Relaxed crystal structures

Ca3Ru (R-3c), relaxed in r2SCAN:
{"group": "R-3c", "cell": {"a": 14.302, "c": 4.761}, "sites": [["Ca", "18e", 0.1894, 0, 0.25], ["Ru", "6b", 0, 0, 0]]}

Ca3Ru (Pnma), relaxed in r2SCAN:
{"group": "Pnma", "cell": {"a": 7.899, "b": 9.311, "c": 6.239}, "sites": [["Ca", "4c", 0.0393, 0.25, 0.8709], ["Ca", "8d", 0.1662, 0.0671, 0.351], ["Ru", "4c", 0.8709, 0.25, 0.4491]]}

Ca3Ru (R-3c), relaxed in r2SCAN:
{"group": "R-3c", "cell": {"a": 6.782, "c": 19.826}, "sites": [["Ca", "18e", 0.6535, 0, 0.25], ["Ru", "6b", 0, 0, 0]]}

Ca3Ru (Cmcm), relaxed in r2SCAN:
{"group": "Cmcm", "cell": {"a": 12.213, "b": 10.819, "c": 4.297}, "sites": [["Ru", "4c", 0, 0.0471, 0.25], ["Ca", "4c", 0, 0.34, 0.25], ["Ca", "8g", 0.1723, 0.8673, 0.25]]}

Ca3Ru (R-3m), relaxed in r2SCAN:
{"group": "R-3m", "cell": {"a": 3.995, "c": 62.096}, "sites": [["Ru", "6c", 0, 0, 0.3373], ["Ca", "6c", 0, 0, 0.0349], ["Ca", "6c", 0, 0, 0.4222], ["Ca", "6c", 0, 0, 0.8073]]}

Ca3Ru (R-3m), relaxed in r2SCAN:
{"group": "R-3m", "cell": {"a": 3.99, "c": 125.772}, "sites": [["Ca", "3a", 0, 0, 0], ["Ca", "6c", 0, 0, 0.0364], ["Ca", "6c", 0, 0, 0.7307], ["Ca", "6c", 0, 0, 0.423], ["Ca", "6c", 0, 0, 0.1154], ["Ca", "6c", 0, 0, 0.8077], ["Ca", "3b", 0, 0, 0.5], ["Ru", "6c", 0, 0, 0.6845], ["Ru", "6c", 0, 0, 0.3537]]}

Ca3Ru (Cmmm), relaxed in r2SCAN:
{"group": "Cmmm", "cell": {"a": 5.58, "b": 37.552, "c": 5.581}, "sites": [["Ru", "4h", 0.2024, 0, 0.5], ["Ru", "4l", 0, 0.5, 0.2022], ["Ca", "4i", 0, 0.0452, 0], ["Ca", "4j", 0, 0.5674, 0.5], ["Ca", "4i", 0, 0.6407, 0], ["Ca", "4j", 0, 0.1405, 0.5], ["Ca", "4i", 0, 0.2143, 0], ["Ca", "4j", 0, 0.7128, 0.5]]}

Ca3Ru (Cmmm), relaxed in r2SCAN:
{"group": "Cmmm", "cell": {"a": 10.305, "b": 11.435, "c": 4.535}, "sites": [["Ru", "4h", 0.1164, 0, 0.5], ["Ca", "4i", 0, 0.1445, 0], ["Ca", "4g", 0.3119, 0, 0], ["Ca", "4f", 0.25, 0.25, 0.5]]}

Ca3Ru (R-3m), relaxed in r2SCAN:
{"group": "R-3m", "cell": {"a": 3.992, "c": 124.494}, "sites": [["Ca", "6c", 0, 0, 0.3476], ["Ru", "6c", 0, 0, 0.6961], ["Ru", "6c", 0, 0, 0.0336], ["Ca", "6c", 0, 0, 0.3823], ["Ca", "6c", 0, 0, 0.076], ["Ca", "6c", 0, 0, 0.7686], ["Ca", "6c", 0, 0, 0.4612], ["Ca", "6c", 0, 0, 0.1537]]}

Ca3Ru (R-3m), relaxed in r2SCAN:
{"group": "R-3m", "cell": {"a": 4.09, "c": 126.734}, "sites": [["Ru", "6c", 0, 0, 0.3433], ["Ru", "6c", 0, 0, 0.6751], ["Ca", "6c", 0, 0, 0.0261], ["Ca", "6c", 0, 0, 0.386], ["Ca", "6c", 0, 0, 0.7447], ["Ca", "6c", 0, 0, 0.1034], ["Ca", "6c", 0, 0, 0.4621], ["Ca", "6c", 0, 0, 0.8207]]}

Ca3Ru (P-3m1), relaxed in r2SCAN:
{"group": "P-3m1", "cell": {"a": 3.994, "c": 62.161}, "sites": [["Ru", "2d", "1/3", "2/3", 0.0041], ["Ca", "2c", 0, 0, 0.0348], ["Ca", "2d", "1/3", "2/3", 0.093], ["Ru", "2c", 0, 0, 0.1236], ["Ru", "2d", "1/3", "2/3", 0.8682], ["Ca", "2d", "1/3", "2/3", 0.1627], ["Ca", "2d", "1/3", "2/3", 0.7829], ["Ca", "2c", 0, 0, 0.2686], ["Ca", "2d", "1/3", "2/3", 0.3201], ["Ca", "2d", "1/3", "2/3", 0.6285], ["Ca", "2c", 0, 0, 0.4229], ["Ca", "2d", "1/3", "2/3", 0.4743]]}

Ca3Ru (R-3m), relaxed in r2SCAN:
{"group": "R-3m", "cell": {"a": 3.932, "c": 64.403}, "sites": [["Ru", "6c", 0, 0, 0.3379], ["Ca", "6c", 0, 0, 0.7061], ["Ca", "6c", 0, 0, 0.4246], ["Ca", "6c", 0, 0, 0.1415]]}

Ca3Ru (C2/m), relaxed in r2SCAN:
{"group": "C2/m", "cell": {"a": 15.511, "b": 4.239, "c": 9.531, "beta": 118.56}, "sites": [["Ca", "4i", 0.0631, 0, 0.2843], ["Ca", "4i", 0.3428, 0, 0.9335], ["Ca", "4i", 0.356, 0, 0.3592], ["Ru", "4i", 0.2651, 0, 0.5599]]}
